Relaxed structures from a DFT study of atomic O adsorbed on Rh(111) precovered with 7.6 O per nm²

They can include metastable forms and reference structures, such as a clean host or a free molecule. Learned potentials proposed many of the starting structures, and made any amorphous part.

A slab (O12Rh100), relaxed in rev-vdW-DF2 with the first 50 atoms held:
112
Lattice="13.4753 0 0 -6.7377 11.67 0 0 0 22.5" pbc="T T F"
Rh 0 1.556 6
Rh 2.695 1.556 6
Rh 5.39 1.556 6
Rh 8.085 1.556 6
Rh 10.78 1.556 6
Rh -1.347 3.89 6
Rh 1.348 3.89 6
Rh 4.043 3.89 6
Rh 6.738 3.89 6
Rh 9.433 3.89 6
Rh -2.695 6.224 6
Rh 0 6.224 6
Rh 2.695 6.224 6
Rh 5.39 6.224 6
Rh 8.085 6.224 6
Rh -4.043 8.558 6
Rh -1.347 8.558 6
Rh 1.348 8.558 6
Rh 4.043 8.558 6
Rh 6.738 8.558 6
Rh -5.39 10.892 6
Rh -2.695 10.892 6
Rh 0 10.892 6
Rh 2.695 10.892 6
Rh 5.39 10.892 6
Rh 1.348 0.778 8.2
Rh 4.043 0.778 8.2
Rh 6.738 0.778 8.2
Rh 9.433 0.778 8.2
Rh 12.128 0.778 8.2
Rh 0 3.112 8.2
Rh 2.695 3.112 8.2
Rh 5.39 3.112 8.2
Rh 8.085 3.112 8.2
Rh 10.78 3.112 8.2
Rh -1.347 5.446 8.2
Rh 1.348 5.446 8.2
Rh 4.043 5.446 8.2
Rh 6.738 5.446 8.2
Rh 9.433 5.446 8.2
Rh -2.695 7.78 8.2
Rh 0 7.78 8.2
Rh 2.695 7.78 8.2
Rh 5.39 7.78 8.2
Rh 8.085 7.78 8.2
Rh -4.043 10.114 8.2
Rh -1.347 10.114 8.2
Rh 1.348 10.114 8.2
Rh 4.043 10.114 8.2
Rh 6.738 10.114 8.2
Rh 4.046 2.33 10.329
Rh 9.439 2.338 10.328
Rh 8.089 4.67 10.333
Rh 6.734 7.007 10.332
Rh 5.386 9.344 10.345
Rh -4.042 11.666 10.349
Rh 0.005 0.014 10.354
Rh 5.389 0.001 10.392
Rh 8.075 0.01 10.367
Rh 1.357 2.329 10.406
Rh 6.744 2.341 10.401
Rh 12.119 2.335 10.379
Rh -2.694 4.671 10.385
Rh -0.005 4.677 10.362
Rh 2.696 4.653 10.38
Rh 5.393 4.667 10.406
Rh -1.346 6.988 10.365
Rh 1.355 7.017 10.364
Rh 4.035 6.992 10.383
Rh 9.419 6.993 10.358
Rh -5.39 9.348 10.407
Rh -2.697 9.326 10.373
Rh -0.012 9.335 10.364
Rh 2.687 9.338 10.396
Rh 4.04 11.657 10.362
Rh 10.774 1.542 12.536
Rh 5.396 10.891 12.55
Rh 5.431 1.522 12.594
Rh -1.425 3.902 12.608
Rh 4.046 3.851 12.563
Rh 9.485 3.921 12.607
Rh -2.734 6.158 12.611
Rh 2.72 6.198 12.578
Rh 8.054 6.23 12.589
Rh -4.114 8.5 12.572
Rh 4.039 8.567 12.573
Rh 6.734 8.556 12.581
Rh -2.659 10.866 12.571
Rh -0.044 10.92 12.609
Rh -0.008 1.553 12.652
Rh 2.718 1.554 12.737
Rh 8.09 1.565 12.692
Rh 1.316 3.861 12.662
Rh 6.755 3.902 12.657
Rh 0.003 6.204 12.673
Rh 5.317 6.226 12.693
Rh -1.425 8.553 12.673
Rh 1.37 8.573 12.667
Rh -5.397 10.827 12.68
Rh 2.743 10.859 12.665
O -0.024 7.789 13.845
O 9.547 0.791 13.852
O 4.188 2.391 13.86
O -0.13 3.124 13.869
O 8.175 3.17 13.857
O 1.461 5.451 13.862
O 6.758 5.495 13.854
O -2.839 7.694 13.854
O 5.372 7.888 13.86
O 1.273 10.176 13.851
O -3.952 11.546 13.855
O 6.636 11.617 13.865

A slab (O12Rh100), relaxed in rev-vdW-DF2 with the first 50 atoms held:
112
Lattice="13.4753 0 0 -6.7377 11.67 0 0 0 22.5" pbc="T T F"
Rh 0 1.556 6
Rh 2.695 1.556 6
Rh 5.39 1.556 6
Rh 8.085 1.556 6
Rh 10.78 1.556 6
Rh -1.347 3.89 6
Rh 1.348 3.89 6
Rh 4.043 3.89 6
Rh 6.738 3.89 6
Rh 9.433 3.89 6
Rh -2.695 6.224 6
Rh 0 6.224 6
Rh 2.695 6.224 6
Rh 5.39 6.224 6
Rh 8.085 6.224 6
Rh -4.043 8.558 6
Rh -1.347 8.558 6
Rh 1.348 8.558 6
Rh 4.043 8.558 6
Rh 6.738 8.558 6
Rh -5.39 10.892 6
Rh -2.695 10.892 6
Rh 0 10.892 6
Rh 2.695 10.892 6
Rh 5.39 10.892 6
Rh 1.348 0.778 8.2
Rh 4.043 0.778 8.2
Rh 6.738 0.778 8.2
Rh 9.433 0.778 8.2
Rh 12.128 0.778 8.2
Rh 0 3.112 8.2
Rh 2.695 3.112 8.2
Rh 5.39 3.112 8.2
Rh 8.085 3.112 8.2
Rh 10.78 3.112 8.2
Rh -1.347 5.446 8.2
Rh 1.348 5.446 8.2
Rh 4.043 5.446 8.2
Rh 6.738 5.446 8.2
Rh 9.433 5.446 8.2
Rh -2.695 7.78 8.2
Rh 0 7.78 8.2
Rh 2.695 7.78 8.2
Rh 5.39 7.78 8.2
Rh 8.085 7.78 8.2
Rh -4.043 10.114 8.2
Rh -1.347 10.114 8.2
Rh 1.348 10.114 8.2
Rh 4.043 10.114 8.2
Rh 6.738 10.114 8.2
Rh 4.046 2.333 10.312
Rh 9.436 2.337 10.331
Rh 8.09 4.68 10.338
Rh 5.381 9.338 10.337
Rh 0.005 0.009 10.374
Rh 2.689 0 10.375
Rh 5.385 0.002 10.389
Rh 8.074 0.012 10.368
Rh 1.355 2.342 10.37
Rh 6.737 2.34 10.411
Rh 12.115 2.33 10.353
Rh -2.696 4.672 10.379
Rh -0.008 4.678 10.36
Rh 2.699 4.656 10.373
Rh 5.396 4.668 10.407
Rh -1.345 6.987 10.366
Rh 1.354 7.015 10.364
Rh 4.033 6.989 10.38
Rh 6.735 7.017 10.367
Rh 9.421 7.006 10.39
Rh -2.69 9.327 10.36
Rh -0.013 9.338 10.361
Rh 2.688 9.341 10.391
Rh 8.082 9.33 10.391
Rh 4.043 11.652 10.369
Rh 10.811 1.525 12.547
Rh 5.391 1.506 12.591
Rh 0.002 1.581 12.552
Rh 2.71 1.572 12.585
Rh 4.057 3.832 12.582
Rh -1.419 3.88 12.607
Rh 9.487 3.909 12.603
Rh -2.721 6.13 12.598
Rh 2.715 6.178 12.572
Rh 8.059 6.263 12.597
Rh 3.996 8.536 12.576
Rh -2.651 10.871 12.573
Rh -0.055 10.924 12.612
Rh 5.403 10.93 12.561
Rh 8.088 1.567 12.692
Rh 1.338 3.865 12.655
Rh 6.765 3.899 12.661
Rh 0.01 6.185 12.684
Rh 5.318 6.195 12.666
Rh -4.102 8.529 12.677
Rh -1.381 8.531 12.676
Rh 1.379 8.575 12.654
Rh 6.714 8.591 12.709
Rh 2.76 10.865 12.655
Rh -5.378 10.979 12.654
O 9.554 0.794 13.849
O -2.763 7.627 13.849
O 0.011 7.782 13.848
O -3.968 10.187 13.843
O 1.282 10.183 13.835
O 4.072 2.299 13.851
O -0.115 3.06 13.851
O 8.18 3.167 13.863
O 1.46 5.435 13.87
O 6.758 5.497 13.852
O 5.259 7.805 13.866
O 6.671 10.232 13.867

A slab (O12Rh100), relaxed in rev-vdW-DF2 with the first 50 atoms held:
112
Lattice="13.4753 0 0 -6.7377 11.67 0 0 0 22.5" pbc="T T F"
Rh 0 1.556 6
Rh 2.695 1.556 6
Rh 5.39 1.556 6
Rh 8.085 1.556 6
Rh 10.78 1.556 6
Rh -1.347 3.89 6
Rh 1.348 3.89 6
Rh 4.043 3.89 6
Rh 6.738 3.89 6
Rh 9.433 3.89 6
Rh -2.695 6.224 6
Rh 0 6.224 6
Rh 2.695 6.224 6
Rh 5.39 6.224 6
Rh 8.085 6.224 6
Rh -4.043 8.558 6
Rh -1.347 8.558 6
Rh 1.348 8.558 6
Rh 4.043 8.558 6
Rh 6.738 8.558 6
Rh -5.39 10.892 6
Rh -2.695 10.892 6
Rh 0 10.892 6
Rh 2.695 10.892 6
Rh 5.39 10.892 6
Rh 1.348 0.778 8.2
Rh 4.043 0.778 8.2
Rh 6.738 0.778 8.2
Rh 9.433 0.778 8.2
Rh 12.128 0.778 8.2
Rh 0 3.112 8.2
Rh 2.695 3.112 8.2
Rh 5.39 3.112 8.2
Rh 8.085 3.112 8.2
Rh 10.78 3.112 8.2
Rh -1.347 5.446 8.2
Rh 1.348 5.446 8.2
Rh 4.043 5.446 8.2
Rh 6.738 5.446 8.2
Rh 9.433 5.446 8.2
Rh -2.695 7.78 8.2
Rh 0 7.78 8.2
Rh 2.695 7.78 8.2
Rh 5.39 7.78 8.2
Rh 8.085 7.78 8.2
Rh -4.043 10.114 8.2
Rh -1.347 10.114 8.2
Rh 1.348 10.114 8.2
Rh 4.043 10.114 8.2
Rh 6.738 10.114 8.2
Rh 4.044 2.336 10.311
Rh 9.436 2.339 10.334
Rh 8.089 4.68 10.338
Rh 5.377 9.332 10.346
Rh 0.003 0.006 10.378
Rh 2.689 0.004 10.375
Rh 5.386 0.005 10.391
Rh 8.073 0.016 10.369
Rh 1.353 2.344 10.375
Rh 6.739 2.343 10.418
Rh 12.114 2.327 10.355
Rh -2.695 4.671 10.38
Rh -0.008 4.677 10.359
Rh 2.696 4.666 10.399
Rh 5.399 4.667 10.406
Rh -1.343 6.988 10.368
Rh 1.355 7.014 10.378
Rh 4.037 6.992 10.353
Rh 6.734 7.018 10.37
Rh 9.428 7.003 10.389
Rh -5.381 9.334 10.36
Rh -2.682 9.33 10.361
Rh -0.012 9.34 10.356
Rh 2.684 9.341 10.395
Rh 4.041 11.654 10.37
Rh 5.388 1.518 12.595
Rh 10.809 1.523 12.55
Rh -0.012 1.565 12.557
Rh 2.695 1.57 12.583
Rh 4.053 3.827 12.576
Rh -1.421 3.874 12.606
Rh 1.324 3.865 12.648
Rh 9.482 3.917 12.606
Rh -2.719 6.132 12.595
Rh 8.051 6.284 12.58
Rh 4.024 8.547 12.556
Rh 1.338 8.601 12.641
Rh 6.742 8.608 12.572
Rh -2.653 10.883 12.576
Rh -0.059 10.939 12.613
Rh 5.395 10.882 12.562
Rh 8.084 1.586 12.701
Rh 6.763 3.93 12.679
Rh 0.015 6.189 12.679
Rh 2.764 6.202 12.666
Rh 5.369 6.253 12.659
Rh -4.082 8.534 12.671
Rh -1.383 8.534 12.682
Rh 2.75 10.881 12.661
Rh -5.399 10.972 12.677
O 4.062 2.293 13.848
O -2.766 7.629 13.849
O -3.97 10.189 13.842
O 1.277 10.197 13.837
O 9.549 0.809 13.855
O -0.12 3.047 13.853
O 8.18 3.186 13.872
O 1.411 5.406 13.873
O 6.768 5.548 13.88
O 4.055 7.125 13.911
O 0.002 7.782 13.853
O 6.653 10.102 13.862

A slab (O12Rh100), relaxed in rev-vdW-DF2 with the first 50 atoms held:
112
Lattice="13.4753 0 0 -6.7377 11.67 0 0 0 22.5" pbc="T T F"
Rh 0 1.556 6
Rh 2.695 1.556 6
Rh 5.39 1.556 6
Rh 8.085 1.556 6
Rh 10.78 1.556 6
Rh -1.347 3.89 6
Rh 1.348 3.89 6
Rh 4.043 3.89 6
Rh 6.738 3.89 6
Rh 9.433 3.89 6
Rh -2.695 6.224 6
Rh 0 6.224 6
Rh 2.695 6.224 6
Rh 5.39 6.224 6
Rh 8.085 6.224 6
Rh -4.043 8.558 6
Rh -1.347 8.558 6
Rh 1.348 8.558 6
Rh 4.043 8.558 6
Rh 6.738 8.558 6
Rh -5.39 10.892 6
Rh -2.695 10.892 6
Rh 0 10.892 6
Rh 2.695 10.892 6
Rh 5.39 10.892 6
Rh 1.348 0.778 8.2
Rh 4.043 0.778 8.2
Rh 6.738 0.778 8.2
Rh 9.433 0.778 8.2
Rh 12.128 0.778 8.2
Rh 0 3.112 8.2
Rh 2.695 3.112 8.2
Rh 5.39 3.112 8.2
Rh 8.085 3.112 8.2
Rh 10.78 3.112 8.2
Rh -1.347 5.446 8.2
Rh 1.348 5.446 8.2
Rh 4.043 5.446 8.2
Rh 6.738 5.446 8.2
Rh 9.433 5.446 8.2
Rh -2.695 7.78 8.2
Rh 0 7.78 8.2
Rh 2.695 7.78 8.2
Rh 5.39 7.78 8.2
Rh 8.085 7.78 8.2
Rh -4.043 10.114 8.2
Rh -1.347 10.114 8.2
Rh 1.348 10.114 8.2
Rh 4.043 10.114 8.2
Rh 6.738 10.114 8.2
Rh 1.342 2.338 10.312
Rh 4.038 2.334 10.339
Rh 6.739 2.338 10.329
Rh -2.694 4.674 10.314
Rh 1.342 7.006 10.332
Rh 4.043 6.995 10.334
Rh 6.744 6.998 10.336
Rh -5.392 9.342 10.33
Rh -2.696 9.345 10.337
Rh 0.003 9.348 10.332
Rh 4.04 11.663 10.312
Rh 2.695 0.011 10.402
Rh 5.389 0.012 10.4
Rh 8.096 0.017 10.402
Rh 13.466 0 10.375
Rh 9.436 2.336 10.36
Rh 12.108 2.333 10.401
Rh -0.002 4.67 10.373
Rh 2.694 4.668 10.4
Rh 5.386 4.665 10.4
Rh 8.094 4.654 10.398
Rh -4.041 7.024 10.411
Rh -1.342 7.035 10.405
Rh 2.693 9.317 10.396
Rh 5.398 9.313 10.396
Rh -0.006 6.201 12.545
Rh -0.012 1.542 12.559
Rh -1.344 3.903 12.564
Rh 1.305 3.868 12.572
Rh 4.022 3.877 12.58
Rh 6.748 3.884 12.571
Rh -2.685 6.237 12.584
Rh 8.097 6.198 12.554
Rh 4.047 8.54 12.569
Rh -5.435 10.893 12.55
Rh -2.705 10.911 12.581
Rh 0.027 10.899 12.561
Rh 2.71 10.855 12.581
Rh 5.386 10.869 12.562
Rh 2.651 1.486 12.716
Rh 5.375 1.494 12.697
Rh 8.067 1.505 12.655
Rh 10.845 1.52 12.682
Rh 9.443 3.944 12.685
Rh 2.691 6.14 12.684
Rh 5.381 6.141 12.685
Rh -4.028 8.521 12.711
Rh -1.364 8.531 12.711
Rh 1.372 8.571 12.677
Rh 6.717 8.559 12.673
O 9.448 2.324 13.819
O 4.01 2.391 13.849
O 6.732 2.402 13.844
O 1.254 6.903 13.838
O 6.821 6.897 13.841
O 4.038 7.064 13.846
O 1.213 2.37 13.856
O -2.571 4.74 13.859
O -5.427 9.442 13.85
O -2.703 9.444 13.871
O 0.033 9.438 13.852
O 4.06 11.511 13.858

A slab (O13Rh100), relaxed in rev-vdW-DF2 with the first 50 atoms held:
113
Lattice="13.4753 0 0 -6.7377 11.67 0 0 0 20" pbc="T T F"
Rh 0 1.556 6
Rh 2.695 1.556 6
Rh 5.39 1.556 6
Rh 8.085 1.556 6
Rh 10.78 1.556 6
Rh -1.347 3.89 6
Rh 1.348 3.89 6
Rh 4.043 3.89 6
Rh 6.738 3.89 6
Rh 9.433 3.89 6
Rh -2.695 6.224 6
Rh 0 6.224 6
Rh 2.695 6.224 6
Rh 5.39 6.224 6
Rh 8.085 6.224 6
Rh -4.043 8.558 6
Rh -1.347 8.558 6
Rh 1.348 8.558 6
Rh 4.043 8.558 6
Rh 6.738 8.558 6
Rh -5.39 10.892 6
Rh -2.695 10.892 6
Rh 0 10.892 6
Rh 2.695 10.892 6
Rh 5.39 10.892 6
Rh 1.348 0.778 8.2
Rh 4.043 0.778 8.2
Rh 6.738 0.778 8.2
Rh 9.433 0.778 8.2
Rh 12.128 0.778 8.2
Rh 0 3.112 8.2
Rh 2.695 3.112 8.2
Rh 5.39 3.112 8.2
Rh 8.085 3.112 8.2
Rh 10.78 3.112 8.2
Rh -1.347 5.446 8.2
Rh 1.348 5.446 8.2
Rh 4.043 5.446 8.2
Rh 6.738 5.446 8.2
Rh 9.433 5.446 8.2
Rh -2.695 7.78 8.2
Rh 0 7.78 8.2
Rh 2.695 7.78 8.2
Rh 5.39 7.78 8.2
Rh 8.085 7.78 8.2
Rh -4.043 10.114 8.2
Rh -1.347 10.114 8.2
Rh 1.348 10.114 8.2
Rh 4.043 10.114 8.2
Rh 6.738 10.114 8.2
Rh 5.378 4.679 10.34
Rh -2.69 9.333 10.307
Rh 2.695 9.336 10.339
Rh 5.398 0.003 10.397
Rh 8.098 0.006 10.359
Rh 10.783 0.002 10.403
Rh 13.462 0.005 10.374
Rh 1.355 2.346 10.357
Rh 4.034 2.326 10.375
Rh 9.42 2.333 10.39
Rh 12.13 2.315 10.368
Rh 6.736 2.352 10.366
Rh -0.015 4.667 10.361
Rh 2.689 4.678 10.386
Rh 8.081 4.661 10.39
Rh 10.784 4.658 10.36
Rh -1.353 7.001 10.387
Rh 1.335 7.012 10.367
Rh 4.037 6.999 10.397
Rh 6.738 7.014 10.379
Rh 9.427 7.001 10.373
Rh -5.378 9.341 10.364
Rh -0.005 9.342 10.403
Rh 5.383 9.327 10.358
Rh -4.034 11.66 10.365
Rh 2.724 1.518 12.559
Rh 10.753 1.521 12.588
Rh 8.06 1.597 12.6
Rh 1.371 3.887 12.646
Rh 3.995 3.875 12.569
Rh -2.657 6.206 12.574
Rh -0.067 6.24 12.611
Rh 2.733 6.176 12.644
Rh 5.388 6.28 12.573
Rh -1.35 8.506 12.584
Rh -4.009 8.576 12.577
Rh 6.787 8.565 12.563
Rh -2.674 10.836 12.578
Rh -5.341 10.876 12.618
Rh -0.015 10.914 12.629
Rh 0.016 1.522 12.678
Rh 5.322 1.541 12.66
Rh -1.383 3.873 12.681
Rh 6.705 3.934 12.705
Rh 9.372 3.866 12.683
Rh 8.104 6.306 12.651
Rh 1.318 8.549 12.684
Rh 4.096 8.552 12.674
Rh 2.694 10.93 12.688
Rh 5.416 10.933 12.664
O 6.75 0.834 13.85
O 1.273 5.487 13.832
O 9.504 5.524 13.849
O 2.731 7.732 13.842
O 6.795 10.036 13.847
O 1.479 0.773 13.86
O 10.715 2.991 13.872
O 0.009 3.108 13.855
O 5.255 3.145 13.866
O 6.671 5.573 13.863
O -2.659 9.303 13.857
O 1.295 10.128 13.866
O 4.076 10.156 13.868

A slab (O13Rh100), relaxed in rev-vdW-DF2 with the first 50 atoms held:
113
Lattice="13.4753 0 0 -6.7377 11.67 0 0 0 20" pbc="T T F"
Rh 0 1.556 6
Rh 2.695 1.556 6
Rh 5.39 1.556 6
Rh 8.085 1.556 6
Rh 10.78 1.556 6
Rh -1.347 3.89 6
Rh 1.348 3.89 6
Rh 4.043 3.89 6
Rh 6.738 3.89 6
Rh 9.433 3.89 6
Rh -2.695 6.224 6
Rh 0 6.224 6
Rh 2.695 6.224 6
Rh 5.39 6.224 6
Rh 8.085 6.224 6
Rh -4.043 8.558 6
Rh -1.347 8.558 6
Rh 1.348 8.558 6
Rh 4.043 8.558 6
Rh 6.738 8.558 6
Rh -5.39 10.892 6
Rh -2.695 10.892 6
Rh 0 10.892 6
Rh 2.695 10.892 6
Rh 5.39 10.892 6
Rh 1.348 0.778 8.2
Rh 4.043 0.778 8.2
Rh 6.738 0.778 8.2
Rh 9.433 0.778 8.2
Rh 12.128 0.778 8.2
Rh 0 3.112 8.2
Rh 2.695 3.112 8.2
Rh 5.39 3.112 8.2
Rh 8.085 3.112 8.2
Rh 10.78 3.112 8.2
Rh -1.347 5.446 8.2
Rh 1.348 5.446 8.2
Rh 4.043 5.446 8.2
Rh 6.738 5.446 8.2
Rh 9.433 5.446 8.2
Rh -2.695 7.78 8.2
Rh 0 7.78 8.2
Rh 2.695 7.78 8.2
Rh 5.39 7.78 8.2
Rh 8.085 7.78 8.2
Rh -4.043 10.114 8.2
Rh -1.347 10.114 8.2
Rh 1.348 10.114 8.2
Rh 4.043 10.114 8.2
Rh 6.738 10.114 8.2
Rh 10.79 0.013 10.341
Rh 8.074 4.667 10.332
Rh 0.006 9.336 10.311
Rh 5.395 9.341 10.333
Rh 0.002 0.004 10.403
Rh 2.691 0.006 10.363
Rh 8.091 0 10.405
Rh 1.348 2.325 10.369
Rh 4.04 2.344 10.388
Rh 6.725 2.32 10.378
Rh 9.432 2.348 10.367
Rh 12.126 2.334 10.402
Rh 0.005 4.661 10.357
Rh 2.681 4.666 10.364
Rh 5.378 4.669 10.389
Rh 10.777 4.657 10.385
Rh -4.038 7.009 10.364
Rh -1.353 7.002 10.369
Rh 1.343 7.004 10.386
Rh 4.03 7.013 10.367
Rh 6.737 6.985 10.363
Rh -2.682 9.342 10.362
Rh 2.696 9.343 10.409
Rh 8.075 9.34 10.368
Rh -1.347 11.658 10.37
Rh 6.765 8.51 12.543
Rh -4.023 8.553 12.523
Rh 5.411 1.51 12.556
Rh 10.751 1.599 12.6
Rh 4.076 3.911 12.649
Rh 6.687 3.864 12.57
Rh 0.04 6.218 12.568
Rh 5.461 6.204 12.65
Rh -2.695 6.313 12.64
Rh 2.64 6.262 12.609
Rh 8.094 6.251 12.55
Rh 1.351 8.512 12.591
Rh -1.323 8.567 12.576
Rh 0.012 10.836 12.583
Rh 5.4 10.882 12.592
Rh -0.092 1.499 12.672
Rh 8.02 1.528 12.667
Rh -1.418 3.892 12.657
Rh 1.31 3.886 12.689
Rh 9.401 3.921 12.703
Rh 4.035 8.559 12.691
Rh -5.453 10.784 12.672
Rh -2.68 10.851 12.67
Rh 2.707 10.901 12.66
Rh 2.7 1.506 12.867
O -1.291 5.541 13.834
O 3.988 5.525 13.827
O 1.201 0.654 13.894
O 4.243 0.735 13.903
O 9.452 0.827 13.856
O -0.103 3.078 13.866
O 7.949 3.135 13.865
O 2.72 3.196 13.878
O 9.358 5.56 13.863
O 5.505 7.794 13.856
O 0.033 9.304 13.852
O -4.052 9.958 13.872
O 4.105 10.152 13.869

A slab (O13Rh100), relaxed in rev-vdW-DF2 with the first 50 atoms held:
113
Lattice="13.4753 0 0 -6.7377 11.67 0 0 0 20" pbc="T T F"
Rh 0 1.556 6
Rh 2.695 1.556 6
Rh 5.39 1.556 6
Rh 8.085 1.556 6
Rh 10.78 1.556 6
Rh -1.347 3.89 6
Rh 1.348 3.89 6
Rh 4.043 3.89 6
Rh 6.738 3.89 6
Rh 9.433 3.89 6
Rh -2.695 6.224 6
Rh 0 6.224 6
Rh 2.695 6.224 6
Rh 5.39 6.224 6
Rh 8.085 6.224 6
Rh -4.043 8.558 6
Rh -1.347 8.558 6
Rh 1.348 8.558 6
Rh 4.043 8.558 6
Rh 6.738 8.558 6
Rh -5.39 10.892 6
Rh -2.695 10.892 6
Rh 0 10.892 6
Rh 2.695 10.892 6
Rh 5.39 10.892 6
Rh 1.348 0.778 8.2
Rh 4.043 0.778 8.2
Rh 6.738 0.778 8.2
Rh 9.433 0.778 8.2
Rh 12.128 0.778 8.2
Rh 0 3.112 8.2
Rh 2.695 3.112 8.2
Rh 5.39 3.112 8.2
Rh 8.085 3.112 8.2
Rh 10.78 3.112 8.2
Rh -1.347 5.446 8.2
Rh 1.348 5.446 8.2
Rh 4.043 5.446 8.2
Rh 6.738 5.446 8.2
Rh 9.433 5.446 8.2
Rh -2.695 7.78 8.2
Rh 0 7.78 8.2
Rh 2.695 7.78 8.2
Rh 5.39 7.78 8.2
Rh 8.085 7.78 8.2
Rh -4.043 10.114 8.2
Rh -1.347 10.114 8.2
Rh 1.348 10.114 8.2
Rh 4.043 10.114 8.2
Rh 6.738 10.114 8.2
Rh 4.054 2.329 10.334
Rh 8.09 4.678 10.338
Rh 5.382 9.331 10.348
Rh 0.006 0.013 10.365
Rh 2.68 0.007 10.37
Rh 8.086 0 10.377
Rh 1.351 2.348 10.37
Rh 6.74 2.336 10.411
Rh 9.427 2.334 10.356
Rh 12.111 2.335 10.356
Rh -2.698 4.672 10.377
Rh -0.01 4.682 10.363
Rh 2.701 4.657 10.363
Rh 5.394 4.664 10.405
Rh -1.344 6.991 10.366
Rh 1.35 7.012 10.356
Rh 4.041 6.992 10.392
Rh 6.736 7.015 10.365
Rh 9.421 7.006 10.39
Rh -2.691 9.327 10.357
Rh -0.002 9.343 10.395
Rh 2.69 9.336 10.365
Rh 8.078 9.33 10.392
Rh -1.363 11.667 10.365
Rh 4.048 11.659 10.362
Rh 10.8 1.52 12.547
Rh 5.426 10.949 12.541
Rh -0.013 1.595 12.554
Rh 2.691 1.586 12.574
Rh 4.048 3.844 12.579
Rh -1.419 3.9 12.606
Rh 9.496 3.91 12.592
Rh -2.717 6.148 12.598
Rh 2.717 6.152 12.561
Rh 8.066 6.263 12.599
Rh 3.972 8.522 12.646
Rh -2.72 10.863 12.551
Rh -0.087 10.902 12.556
Rh 5.334 1.549 12.682
Rh 1.313 3.888 12.654
Rh 6.768 3.912 12.66
Rh 0.015 6.238 12.714
Rh 5.331 6.192 12.66
Rh -4.108 8.531 12.675
Rh -1.363 8.564 12.664
Rh 1.348 8.636 12.655
Rh 6.713 8.593 12.703
Rh 2.755 10.854 12.651
Rh -5.393 10.99 12.664
Rh 8.095 1.511 12.824
O -2.747 7.651 13.843
O 6.613 0.649 13.907
O 9.612 0.741 13.895
O 3.94 2.376 13.898
O -0.123 3.072 13.853
O 8.195 3.213 13.864
O 1.453 5.452 13.878
O 6.768 5.498 13.858
O 5.316 7.769 13.874
O 0.007 7.853 13.884
O 2.698 9.335 13.943
O -3.994 10.184 13.852
O 6.663 10.234 13.866

A slab (O13Rh100), relaxed in rev-vdW-DF2 with the first 50 atoms held:
113
Lattice="13.4753 0 0 -6.7377 11.67 0 0 0 20" pbc="T T F"
Rh 0 1.556 6
Rh 2.695 1.556 6
Rh 5.39 1.556 6
Rh 8.085 1.556 6
Rh 10.78 1.556 6
Rh -1.347 3.89 6
Rh 1.348 3.89 6
Rh 4.043 3.89 6
Rh 6.738 3.89 6
Rh 9.433 3.89 6
Rh -2.695 6.224 6
Rh 0 6.224 6
Rh 2.695 6.224 6
Rh 5.39 6.224 6
Rh 8.085 6.224 6
Rh -4.043 8.558 6
Rh -1.347 8.558 6
Rh 1.348 8.558 6
Rh 4.043 8.558 6
Rh 6.738 8.558 6
Rh -5.39 10.892 6
Rh -2.695 10.892 6
Rh 0 10.892 6
Rh 2.695 10.892 6
Rh 5.39 10.892 6
Rh 1.348 0.778 8.2
Rh 4.043 0.778 8.2
Rh 6.738 0.778 8.2
Rh 9.433 0.778 8.2
Rh 12.128 0.778 8.2
Rh 0 3.112 8.2
Rh 2.695 3.112 8.2
Rh 5.39 3.112 8.2
Rh 8.085 3.112 8.2
Rh 10.78 3.112 8.2
Rh -1.347 5.446 8.2
Rh 1.348 5.446 8.2
Rh 4.043 5.446 8.2
Rh 6.738 5.446 8.2
Rh 9.433 5.446 8.2
Rh -2.695 7.78 8.2
Rh 0 7.78 8.2
Rh 2.695 7.78 8.2
Rh 5.39 7.78 8.2
Rh 8.085 7.78 8.2
Rh -4.043 10.114 8.2
Rh -1.347 10.114 8.2
Rh 1.348 10.114 8.2
Rh 4.043 10.114 8.2
Rh 6.738 10.114 8.2
Rh 2.703 0.004 10.35
Rh -0.009 4.665 10.337
Rh -2.691 9.338 10.346
Rh 2.7 9.347 10.347
Rh 5.39 9.332 10.328
Rh 0.013 0.002 10.399
Rh 5.38 0.006 10.352
Rh 8.082 0.004 10.385
Rh 1.348 2.347 10.364
Rh 4.039 2.333 10.404
Rh 6.738 2.319 10.377
Rh 9.44 2.344 10.359
Rh 12.12 2.323 10.382
Rh 2.693 4.657 10.388
Rh 5.396 4.66 10.359
Rh 8.073 4.666 10.364
Rh 10.776 4.672 10.389
Rh -1.343 6.987 10.366
Rh 1.356 7.005 10.368
Rh 4.038 7.008 10.384
Rh 6.728 6.998 10.383
Rh 9.422 7.009 10.369
Rh -5.39 9.335 10.403
Rh 0.002 9.342 10.376
Rh 4.058 11.658 10.361
Rh -0.043 10.872 12.54
Rh 10.795 1.499 12.583
Rh 2.653 1.591 12.591
Rh -1.395 3.865 12.577
Rh 0.012 6.24 12.57
Rh 2.701 6.246 12.624
Rh 5.423 6.215 12.577
Rh 8.029 6.251 12.608
Rh -1.268 8.506 12.55
Rh 6.742 8.497 12.569
Rh 1.335 8.583 12.552
Rh 5.426 10.847 12.567
Rh -0.081 1.527 12.665
Rh 5.346 1.481 12.67
Rh 8.131 1.512 12.654
Rh 1.322 3.903 12.714
Rh 3.998 3.857 12.677
Rh 6.707 3.866 12.669
Rh 9.464 3.905 12.651
Rh -2.635 6.188 12.655
Rh -4.022 8.546 12.682
Rh 4.035 8.561 12.7
Rh -5.37 10.885 12.651
Rh -2.669 10.882 12.692
Rh 2.678 10.877 12.662
O 1.354 0.816 13.846
O 8.099 3.104 13.839
O 4.112 5.519 13.847
O 9.368 5.506 13.838
O -2.555 7.784 13.845
O 9.536 0.758 13.892
O 5.334 3.046 13.878
O -0.138 3.129 13.872
O 1.275 5.544 13.869
O 2.582 9.277 13.887
O 5.524 9.351 13.852
O -4.051 10.098 13.893
O -1.242 11.586 13.921
